Relaxed surfaces of SnCrAsO6 (P312)

Miller indices refer to the conventional cell with roughly a = 4.9 Å, c = 4.4 Å. A slab's termination, or an adsorbate's site, needn't be the most stable one. Unless it was free, the lattice is the bulk crystal's, which may come from another functional.

A (11-22) slab with H added as an adsorbate (10 As, 10 Cr, 1 H, 60 O and 10 Sn atoms, net moment 1 μB), relaxed in r2SCAN+U with the first 32 atoms held:
91
Lattice="8.5066 0 0 0 13.1943 0 0 0 21.3833" pbc="T T F"
O 0.228 1.683 5.495
O 8.479 9.069 5.703
O 6.022 8.635 5.847
O 6.058 1.953 5.928
O 8.287 4.114 5.901
Sn 8.502 6.817 5.933
O 2.574 8.583 5.983
O 2.721 1.798 6.088
Cr 1.488 3.09 6.135
O 8.478 11.319 6.079
Cr 1.607 10.038 6.213
O 2.59 4.433 6.318
O 5.65 4.602 6.322
As 7.034 9.964 6.298
As 6.827 3.392 6.361
O 2.824 11.242 6.369
O 5.86 11.232 6.378
Sn 0.022 0.058 6.472
O 4.148 6.832 7.315
O 4.22 0.207 7.521
O 1.516 6.823 7.5
O 7.066 6.684 7.581
O 1.611 0.073 7.688
Sn 4.121 4.758 7.687
As 2.833 8.047 7.707
Cr 5.676 8.042 7.659
O 7.031 0.087 7.794
As 2.883 1.396 7.81
Cr 5.673 1.444 7.833
Sn 4.298 11.335 7.801
O 7.08 2.832 8.02
O 7.103 9.445 7.991
O 1.447 2.651 7.978
O 4.189 9.26 7.968
O 1.52 9.417 8
O 4.171 2.67 8.051
O 5.723 4.951 9.137
O 8.43 4.995 9.078
O 8.42 11.611 9.186
O 2.761 4.832 9.253
As 7.042 6.231 9.306
Cr 1.415 6.26 9.338
O 5.748 11.545 9.313
Sn 0.04 9.539 9.445
O 2.831 11.445 9.396
Sn 0.051 2.928 9.452
O 2.835 7.595 9.481
Cr 1.418 12.801 9.546
O 2.768 1.031 9.606
O 5.746 7.501 9.575
As 7.027 12.838 9.589
O 5.711 0.906 9.748
O 8.422 7.448 9.707
O 8.434 0.873 9.827
O 4.15 3.201 10.828
O 7.084 3.031 10.891
O 1.526 9.616 10.885
O 7.103 9.603 10.899
O 4.193 9.781 10.909
O 1.449 3.251 10.954
Cr 5.667 4.408 11.03
As 2.872 4.456 11.021
O 7.02 5.766 11.093
Sn 4.296 7.721 11.092
O 1.627 5.775 11.22
As 2.834 10.995 11.17
Cr 5.679 11.007 11.228
Sn 4.039 1.077 11.261
O 4.214 5.646 11.334
O 7.071 12.365 11.311
O 1.513 12.206 11.37
O 4.146 12.194 11.564
Sn 0.01 5.816 12.413
As 6.776 2.431 12.525
O 2.819 7.803 12.523
O 5.865 7.814 12.508
O 5.623 1.214 12.563
O 2.616 1.381 12.612
As 7.035 9.092 12.593
Cr 1.606 9.017 12.679
Cr 1.378 2.752 12.818
O 8.478 7.74 12.811
O 5.945 3.854 12.949
O 2.824 4.107 12.87
O 2.578 10.464 12.899
Sn 0.032 12.259 12.949
O 8.216 1.699 13.017
O 6.012 10.407 13.043
H 3.717 3.8 13.12
O 8.48 9.985 13.186
O 0.199 4.223 13.429

A (11-22) slab with H added as an adsorbate (10 As, 10 Cr, 1 H, 60 O and 10 Sn atoms, net moment 0.8 μB), relaxed in r2SCAN+U with the first 32 atoms held:
91
Lattice="8.5066 0 0 0 13.1943 0 0 0 21.3833" pbc="T T F"
O 0.228 1.683 5.495
O 8.479 9.069 5.703
O 6.022 8.635 5.847
O 6.058 1.953 5.928
O 8.287 4.114 5.901
Sn 8.502 6.817 5.933
O 2.574 8.583 5.983
O 2.721 1.798 6.088
Cr 1.488 3.09 6.135
O 8.478 11.319 6.079
Cr 1.607 10.038 6.213
O 2.59 4.433 6.318
O 5.65 4.602 6.322
As 7.034 9.964 6.298
As 6.827 3.392 6.361
O 2.824 11.242 6.369
O 5.86 11.232 6.378
Sn 0.022 0.058 6.472
O 4.148 6.832 7.315
O 4.22 0.207 7.521
O 1.516 6.823 7.5
O 7.066 6.684 7.581
O 1.611 0.073 7.688
Sn 4.121 4.758 7.687
As 2.833 8.047 7.707
Cr 5.676 8.042 7.659
O 7.031 0.087 7.794
As 2.883 1.396 7.81
Cr 5.673 1.444 7.833
Sn 4.298 11.335 7.801
O 7.08 2.832 8.02
O 7.103 9.445 7.991
O 1.454 2.653 7.98
O 4.191 9.259 7.959
O 1.519 9.417 7.997
O 4.175 2.668 8.067
O 8.42 4.988 9.083
O 5.709 4.94 9.166
O 8.437 11.614 9.174
O 2.772 4.812 9.305
Cr 1.422 6.247 9.332
As 7.026 6.234 9.304
O 5.764 11.562 9.298
Sn 0.048 2.925 9.431
O 2.847 11.465 9.4
O 2.828 7.59 9.476
Sn 0.053 9.536 9.456
Cr 1.436 12.801 9.546
O 2.783 1.04 9.609
O 5.734 7.492 9.587
As 7.067 12.815 9.574
O 5.745 0.921 9.737
O 8.42 7.432 9.734
O 8.441 0.877 9.822
O 7.075 3.026 10.872
O 1.425 3.182 10.945
O 4.164 3.177 10.906
O 7.113 9.631 10.908
O 1.508 9.664 10.888
O 4.209 9.809 10.864
Sn 4.173 1.057 11.139
Cr 5.652 4.419 11.067
As 2.864 4.45 11.102
O 7.006 5.765 11.1
O 1.575 5.756 11.208
Sn 4.276 7.754 11.159
As 2.843 11.001 11.2
Cr 5.682 11.025 11.21
O 7.083 12.382 11.298
O 4.199 5.622 11.405
O 1.535 12.259 11.367
O 4.18 12.244 11.536
Sn 8.505 6.013 12.353
As 6.813 2.449 12.504
O 2.834 7.788 12.519
O 5.905 7.841 12.518
O 5.675 1.232 12.577
O 2.681 1.344 12.577
As 7.028 9.162 12.617
Cr 1.578 2.618 12.737
Cr 1.574 9.071 12.715
O 2.616 4.036 12.848
O 8.455 7.868 12.874
O 2.647 10.56 12.89
O 6.13 3.905 13.008
O 5.968 10.45 13.035
Sn 0.069 12.234 12.953
O 8.31 1.987 13.131
O 8.454 10.117 13.216
O 0.114 4.737 13.817
H 7.699 4.506 14.036

A (11-22) slab with H added as an adsorbate (10 As, 10 Cr, 1 H, 60 O and 10 Sn atoms, net moment 1 μB), relaxed in r2SCAN+U with the first 32 atoms held:
91
Lattice="8.5066 0 0 0 13.1943 0 0 0 21.3833" pbc="T T F"
O 0.228 1.683 5.495
O 8.479 9.069 5.703
O 6.022 8.635 5.847
O 6.058 1.953 5.928
O 8.287 4.114 5.901
Sn 8.502 6.817 5.933
O 2.574 8.583 5.983
O 2.721 1.798 6.088
Cr 1.488 3.09 6.135
O 8.478 11.319 6.079
Cr 1.607 10.038 6.213
O 2.59 4.433 6.318
O 5.65 4.602 6.322
As 7.034 9.964 6.298
As 6.827 3.392 6.361
O 2.824 11.242 6.369
O 5.86 11.232 6.378
Sn 0.022 0.058 6.472
O 4.148 6.832 7.315
O 4.22 0.207 7.521
O 1.516 6.823 7.5
O 7.066 6.684 7.581
O 1.611 0.073 7.688
Sn 4.121 4.758 7.687
As 2.833 8.047 7.707
Cr 5.676 8.042 7.659
O 7.031 0.087 7.794
As 2.883 1.396 7.81
Cr 5.673 1.444 7.833
Sn 4.298 11.335 7.801
O 7.08 2.832 8.02
O 7.103 9.445 7.991
O 1.448 2.653 7.973
O 4.191 9.261 7.965
O 1.518 9.415 8.001
O 4.172 2.668 8.05
O 8.431 4.999 9.083
O 5.732 4.945 9.164
O 8.42 11.606 9.181
O 2.792 4.832 9.302
Cr 1.44 6.246 9.328
As 7.042 6.222 9.298
O 5.753 11.541 9.312
Sn 0.053 2.924 9.448
O 2.832 11.443 9.387
O 2.843 7.6 9.479
Sn 0.043 9.536 9.451
Cr 1.414 12.798 9.539
O 2.757 1.038 9.599
O 5.758 7.501 9.58
As 7.03 12.835 9.585
O 5.706 0.897 9.742
O 8.429 7.439 9.728
O 8.433 0.866 9.822
O 7.054 2.982 10.864
O 4.181 3.192 10.851
O 1.535 9.62 10.897
O 7.115 9.629 10.913
O 4.202 9.787 10.914
O 1.377 3.289 10.952
Cr 5.68 4.403 11.072
As 2.896 4.454 11.132
O 7.031 5.76 11.107
Sn 4.306 7.721 11.106
Sn 4.032 1.097 11.233
O 1.657 5.851 11.197
As 2.842 11.002 11.16
Cr 5.679 11.028 11.229
O 7.077 12.383 11.313
O 4.25 5.663 11.376
O 1.511 12.2 11.355
O 4.143 12.209 11.545
Sn 0.065 5.966 12.305
As 6.77 2.35 12.483
O 2.831 7.843 12.547
O 5.905 7.838 12.515
O 5.585 1.184 12.57
O 2.556 1.332 12.551
As 7.037 9.15 12.615
Cr 1.622 9.063 12.703
Cr 1.461 2.76 12.804
O 2.721 4.126 12.825
O 8.501 7.817 12.872
O 2.593 10.507 12.904
O 6.155 3.841 13.006
Sn 0.072 12.293 12.953
O 8.21 1.764 13.094
O 5.996 10.444 13.055
O 8.483 10.05 13.198
O 0.187 4.487 13.6
H 7.757 4.273 13.803

A (11-22) slab with H added as an adsorbate (10 As, 10 Cr, 1 H, 60 O and 10 Sn atoms, net moment 1 μB), relaxed in r2SCAN+U with the first 32 atoms held:
91
Lattice="8.5066 0 0 0 13.1943 0 0 0 21.3833" pbc="T T F"
O 0.228 1.683 5.495
O 8.479 9.069 5.703
O 6.022 8.635 5.847
O 6.058 1.953 5.928
O 8.287 4.114 5.901
Sn 8.502 6.817 5.933
O 2.574 8.583 5.983
O 2.721 1.798 6.088
Cr 1.488 3.09 6.135
O 8.478 11.319 6.079
Cr 1.607 10.038 6.213
O 2.59 4.433 6.318
O 5.65 4.602 6.322
As 7.034 9.964 6.298
As 6.827 3.392 6.361
O 2.824 11.242 6.369
O 5.86 11.232 6.378
Sn 0.022 0.058 6.472
O 4.148 6.832 7.315
O 4.22 0.207 7.521
O 1.516 6.823 7.5
O 7.066 6.684 7.581
O 1.611 0.073 7.688
Sn 4.121 4.758 7.687
As 2.833 8.047 7.707
Cr 5.676 8.042 7.659
O 7.031 0.087 7.794
As 2.883 1.396 7.81
Cr 5.673 1.444 7.833
Sn 4.298 11.335 7.801
O 7.08 2.832 8.02
O 7.103 9.445 7.991
O 1.45 2.652 7.977
O 4.19 9.257 7.97
O 1.521 9.413 8
O 4.172 2.668 8.053
O 5.724 4.956 9.142
O 8.438 4.99 9.075
O 8.423 11.605 9.19
O 2.776 4.84 9.283
As 7.056 6.22 9.3
Cr 1.421 6.255 9.343
O 5.752 11.551 9.311
Sn 0.047 2.92 9.444
O 2.831 11.44 9.423
O 2.839 7.598 9.49
Sn 0.037 9.533 9.456
Cr 1.43 12.791 9.549
O 2.776 1.032 9.61
O 5.766 7.504 9.561
As 7.045 12.826 9.587
O 5.723 0.909 9.743
O 8.422 7.446 9.698
O 8.436 0.865 9.82
O 4.166 3.198 10.838
O 7.076 3.028 10.864
O 1.434 3.248 10.923
O 1.498 9.6 10.894
O 7.077 9.597 10.913
O 4.191 9.783 10.889
Cr 5.671 4.416 11.046
Sn 4.321 7.724 11.022
As 2.885 4.477 11.083
O 7.026 5.776 11.089
Sn 4.118 1.095 11.198
O 1.626 5.838 11.227
As 2.82 10.986 11.233
Cr 5.659 11.018 11.225
O 4.225 5.663 11.35
O 7.066 12.368 11.314
O 1.506 12.238 11.376
O 4.146 12.231 11.567
Sn 0.007 5.79 12.42
As 6.822 2.469 12.522
O 5.818 7.809 12.523
O 5.642 1.265 12.569
O 2.581 1.437 12.566
As 6.967 9.099 12.609
O 3.025 7.831 12.664
Cr 1.435 9.031 12.712
Cr 1.489 2.785 12.76
O 2.729 4.074 12.805
O 8.433 7.703 12.876
O 2.573 10.504 12.909
Sn 0.044 12.279 12.949
O 8.285 1.755 12.983
O 6.065 3.916 12.954
O 5.921 10.393 13.047
O 8.392 10.018 13.216
H 3.653 8.183 13.316
O 0.24 4.181 13.415

A (11-22) slab with H added as an adsorbate (10 As, 10 Cr, 1 H, 60 O and 10 Sn atoms, net moment 1 μB), relaxed in r2SCAN+U with the first 32 atoms held:
91
Lattice="8.5066 0 0 0 13.1943 0 0 0 21.3833" pbc="T T F"
O 0.228 1.683 5.495
O 8.479 9.069 5.703
O 6.022 8.635 5.847
O 6.058 1.953 5.928
O 8.287 4.114 5.901
Sn 8.502 6.817 5.933
O 2.574 8.583 5.983
O 2.721 1.798 6.088
Cr 1.488 3.09 6.135
O 8.478 11.319 6.079
Cr 1.607 10.038 6.213
O 2.59 4.433 6.318
O 5.65 4.602 6.322
As 7.034 9.964 6.298
As 6.827 3.392 6.361
O 2.824 11.242 6.369
O 5.86 11.232 6.378
Sn 0.022 0.058 6.472
O 4.148 6.832 7.315
O 4.22 0.207 7.521
O 1.516 6.823 7.5
O 7.066 6.684 7.581
O 1.611 0.073 7.688
Sn 4.121 4.758 7.687
As 2.833 8.047 7.707
Cr 5.676 8.042 7.659
O 7.031 0.087 7.794
As 2.883 1.396 7.81
Cr 5.673 1.444 7.833
Sn 4.298 11.335 7.801
O 7.08 2.832 8.02
O 7.103 9.445 7.991
O 1.446 2.645 7.978
O 4.174 2.663 8.047
O 4.19 9.264 7.969
O 1.524 9.424 8
O 5.73 4.956 9.143
O 8.429 4.997 9.076
O 8.429 11.604 9.202
O 2.783 4.825 9.289
Cr 1.432 6.241 9.337
As 7.044 6.226 9.305
O 5.749 11.547 9.3
Sn 0.048 9.517 9.441
O 2.824 11.452 9.416
Sn 0.047 2.935 9.459
O 2.832 7.607 9.481
O 2.786 1.026 9.608
O 5.754 7.513 9.577
Cr 1.423 12.807 9.566
As 7.055 12.823 9.568
O 5.737 0.905 9.73
O 8.431 7.447 9.699
O 8.429 0.862 9.822
O 4.189 3.183 10.802
O 7.078 3.018 10.894
O 1.414 3.225 10.937
O 7.117 9.615 10.904
O 1.512 9.655 10.907
O 4.182 9.788 10.928
As 2.886 4.444 11.119
Cr 5.674 4.414 11.054
O 7.019 5.789 11.099
Sn 4.293 7.711 11.08
Sn 4.175 1.125 11.156
O 1.619 5.803 11.2
As 2.823 11.019 11.193
Cr 5.663 11.008 11.205
O 4.232 5.66 11.347
O 7.033 12.371 11.291
O 1.509 12.258 11.438
O 4.153 12.224 11.557
H 2.128 0.464 12.353
Sn 0.029 5.83 12.39
O 2.614 1.298 12.519
O 2.825 7.813 12.523
O 5.838 7.876 12.539
O 5.63 1.242 12.573
As 6.795 2.465 12.558
As 7.055 9.091 12.59
Cr 1.625 9.024 12.688
Cr 1.355 2.873 12.833
O 2.783 4.061 12.802
O 8.474 7.758 12.784
O 2.598 10.469 12.918
O 6.019 3.905 12.962
O 6.107 10.497 13.033
Sn 8.244 12.148 13.049
O 8.216 1.741 13.088
O 8.494 9.975 13.231
O 0.199 4.268 13.459

A (11-22) slab (10 As, 10 Cr, 60 O and 10 Sn atoms), relaxed in r2SCAN+U with the first 32 atoms held:
90
Lattice="8.5066 0 0 0 13.1943 0 0 0 21.3833" pbc="T T F"
O 0.228 1.683 5.495
O 8.479 9.069 5.703
O 6.022 8.635 5.847
O 6.058 1.953 5.928
O 8.287 4.114 5.901
Sn 8.502 6.817 5.933
O 2.574 8.583 5.983
O 2.721 1.798 6.088
Cr 1.488 3.09 6.135
O 8.478 11.319 6.079
Cr 1.607 10.038 6.213
O 2.59 4.433 6.318
O 5.65 4.602 6.322
As 7.034 9.964 6.298
As 6.827 3.392 6.361
O 2.824 11.242 6.369
O 5.86 11.232 6.378
Sn 0.022 0.058 6.472
O 4.148 6.832 7.315
O 4.22 0.207 7.521
O 1.516 6.823 7.5
O 7.066 6.684 7.581
O 1.611 0.073 7.688
Sn 4.121 4.758 7.687
As 2.833 8.047 7.707
Cr 5.676 8.042 7.659
O 7.031 0.087 7.794
As 2.883 1.396 7.81
Cr 5.673 1.444 7.833
Sn 4.298 11.335 7.801
O 7.08 2.832 8.02
O 7.103 9.445 7.991
O 1.449 2.648 7.977
O 4.19 9.262 7.969
O 1.522 9.421 8
O 4.172 2.666 8.052
O 5.722 4.954 9.146
O 8.431 4.993 9.07
O 8.427 11.606 9.19
O 2.78 4.833 9.278
As 7.043 6.228 9.307
Cr 1.422 6.251 9.336
O 5.75 11.549 9.314
Sn 0.045 2.929 9.444
Sn 0.042 9.527 9.445
O 2.836 11.452 9.406
O 2.835 7.601 9.482
O 2.781 1.026 9.611
O 5.748 7.504 9.576
Cr 1.423 12.803 9.552
As 7.044 12.827 9.581
O 5.722 0.905 9.742
O 8.426 7.448 9.698
O 8.432 0.866 9.819
O 4.173 3.193 10.835
O 7.078 3.026 10.868
O 1.449 3.21 10.912
O 1.522 9.634 10.89
O 7.104 9.608 10.9
O 4.191 9.792 10.92
Cr 5.674 4.415 11.055
As 2.883 4.463 11.077
O 7.029 5.773 11.095
Sn 4.296 7.718 11.089
Sn 4.121 1.102 11.202
O 1.609 5.786 11.201
As 2.835 11.007 11.18
Cr 5.678 11.012 11.231
O 7.068 12.369 11.308
O 4.22 5.652 11.365
O 1.518 12.231 11.389
O 4.15 12.222 11.573
Sn 0.021 5.8 12.418
As 6.826 2.464 12.527
O 2.82 7.81 12.52
O 5.856 7.823 12.511
O 5.649 1.255 12.567
O 2.588 1.424 12.57
As 7.035 9.087 12.593
Cr 1.608 9.018 12.678
Cr 1.489 2.77 12.755
O 2.723 4.06 12.8
O 8.476 7.733 12.812
O 2.577 10.471 12.905
O 8.286 1.743 12.988
O 6.057 3.903 12.959
O 6.025 10.418 13.042
Sn 8.504 12.235 12.955
O 8.48 9.983 13.189
O 0.232 4.174 13.393
